Relaxed point defects in YTh3C4 (R-3m)

Each is one defect in a periodic cell, named by the atoms that it adds and removes. Nearby atoms may have rearranged, and its site needn't be the most stable one. Unless it was free, the lattice is the bulk crystal's, which may come from another functional.

O in place of one C atom (C27OTh21Y7), relaxed in r2SCAN:
56
Lattice="9.3665 -3.2447 0 -7.4932 -6.4893 0 5.6199 5.4078 -12.1536" pbc="T T T"
Y 1.871 -1.182 -12.143
Y 5.617 -1.185 -12.137
Y 9.38 -1.172 -12.132
Y 3.741 2.051 -12.144
Y 7.475 2.068 -12.133
Y 11.223 2.076 -12.144
Y 5.632 5.318 -12.141
O 13.119 1.141 -10.715
C 3.766 -2.169 -10.613
C 7.465 -2.165 -10.614
C -0.042 -2.122 -10.624
C 1.895 1.149 -10.618
C 5.617 1.148 -10.615
C 9.415 1.112 -10.619
Th 1.878 -3.306 -9.205
Th 5.62 -3.277 -9.201
Th -0.003 -0.06 -9.201
Th 3.741 -0.052 -9.21
Th 7.487 -0.063 -9.214
Th 11.205 -0.065 -9.176
Th 5.653 3.18 -9.176
C 3.76 2.293 -7.651
C -0.032 -4.216 -7.62
C 3.771 -4.232 -7.643
C 7.466 -4.225 -7.65
C 1.883 -0.973 -7.594
C 5.634 -1.017 -7.628
C 9.396 -0.959 -7.629
Th 3.745 -2.194 -6.052
Th 7.483 -2.194 -6.053
Th 5.621 1.05 -6.058
Th 1.869 -5.443 -6.041
Th 5.62 -5.435 -6.05
Th 0.006 -2.194 -6.039
Th 1.869 1.048 -6.042
C 3.752 -6.403 -4.595
C -1.87 -3.153 -4.6
C 1.875 -3.164 -4.608
C 5.619 -3.156 -4.601
C -0.004 0.09 -4.611
C 3.752 0.089 -4.602
C 7.49 0.087 -4.618
Th 1.871 -7.631 -2.892
Th -3.749 -4.388 -2.902
Th -0.008 -4.388 -2.898
Th 3.745 -4.387 -2.896
Th 7.491 -4.383 -2.9
Th 1.873 -1.144 -2.892
Th 5.618 -1.142 -2.901
C -5.63 -5.407 -1.554
C 1.87 -5.39 -1.561
C 3.764 -2.149 -1.552
C -1.879 -5.38 -1.547
C 5.633 -5.384 -1.528
C 7.491 -2.157 -1.53
C -0.008 -2.136 -1.532
